Relaxed structures: MgS0.0625Te0.9375/MgTe on CdTe(001)

Each layer is strained to the substrate's lattice, and an alloy is one quasirandom cell.

A superlattice of the two layers (Mg48S2Te46), relaxed in r2SCAN:
96
Lattice="9.232 0 0 0 9.232 0 0 0 37.6962" pbc="T T T"
Mg 0.021 4.616 0.733
Mg 4.589 4.616 0.727
Mg 0.198 0 0.895
Mg 4.419 0 0.898
Te 6.925 0 2.242
S 2.309 0 2.291
Te 2.307 4.616 2.325
Te 6.921 4.616 2.277
Mg 2.309 2.117 3.686
Mg 2.309 7.115 3.685
Mg 6.924 2.292 3.829
Mg 6.924 6.941 3.829
Te 0.039 2.28 5.341
Te 4.577 2.279 5.342
Te 0.039 6.952 5.341
Te 4.577 6.953 5.342
Mg 0.018 4.616 6.91
Mg 4.6 4.616 6.911
Mg 4.619 0 6.957
Mg 9.228 0 6.956
Te 2.307 0 8.524
Te 6.924 0 8.536
Te 2.309 4.616 8.515
Te 6.925 4.616 8.525
Mg 2.308 2.31 10.095
Mg 6.925 2.292 10.141
Mg 2.308 6.922 10.095
Mg 6.925 6.94 10.142
Te 0.029 2.268 11.708
Te 4.588 2.267 11.707
Te 0.029 6.964 11.708
Te 4.588 6.965 11.707
Mg 0.018 4.616 13.221
Mg 4.593 4.616 13.216
Mg 0.191 0 13.366
Mg 4.425 0 13.368
Te 6.924 0 14.722
S 2.308 0 14.755
Te 2.307 4.616 14.805
Te 6.921 4.616 14.766
Mg 2.308 2.11 16.153
Mg 2.308 7.121 16.152
Mg 6.924 2.287 16.314
Mg 6.924 6.945 16.314
Te 0.047 2.273 17.817
Te 4.569 2.273 17.817
Te 0.047 6.959 17.816
Te 4.569 6.959 17.817
Mg 0.004 0 19.439
Mg 4.611 0 19.439
Mg 0.036 4.616 19.371
Mg 4.58 4.616 19.371
Te 6.924 4.616 20.935
Te 2.307 0 21.032
Te 6.924 0 21.014
Te 2.308 4.616 21.006
Mg 2.308 2.313 22.603
Mg 6.924 2.325 22.577
Mg 2.308 6.919 22.603
Mg 6.924 6.907 22.578
Te 4.623 2.314 24.182
Te 9.225 2.314 24.182
Te 4.623 6.918 24.182
Te 9.225 6.918 24.182
Mg 4.618 0 25.772
Mg 9.229 0 25.772
Mg 4.617 4.616 25.779
Mg 9.231 4.616 25.779
Te 2.308 0 27.367
Te 6.924 0 27.366
Te 2.308 4.616 27.369
Te 6.924 4.616 27.368
Mg 2.308 2.31 28.965
Mg 6.924 2.309 28.958
Mg 2.308 6.922 28.965
Mg 6.924 6.923 28.958
Te 4.621 2.315 30.554
Te 9.227 2.315 30.554
Te 4.621 6.917 30.554
Te 9.227 6.917 30.554
Mg 4.621 0 32.135
Mg 9.226 0 32.135
Mg 4.633 4.616 32.162
Mg 9.215 4.616 32.162
Te 2.307 0 33.707
Te 6.924 0 33.732
Te 2.308 4.616 33.724
Te 6.924 4.616 33.801
Mg 2.308 2.302 35.302
Mg 2.308 6.93 35.302
Mg 6.925 2.271 35.371
Mg 6.925 6.961 35.371
Te 0.036 2.258 36.927
Te 4.58 2.256 36.926
Te 0.037 6.974 36.927
Te 4.58 6.976 36.926
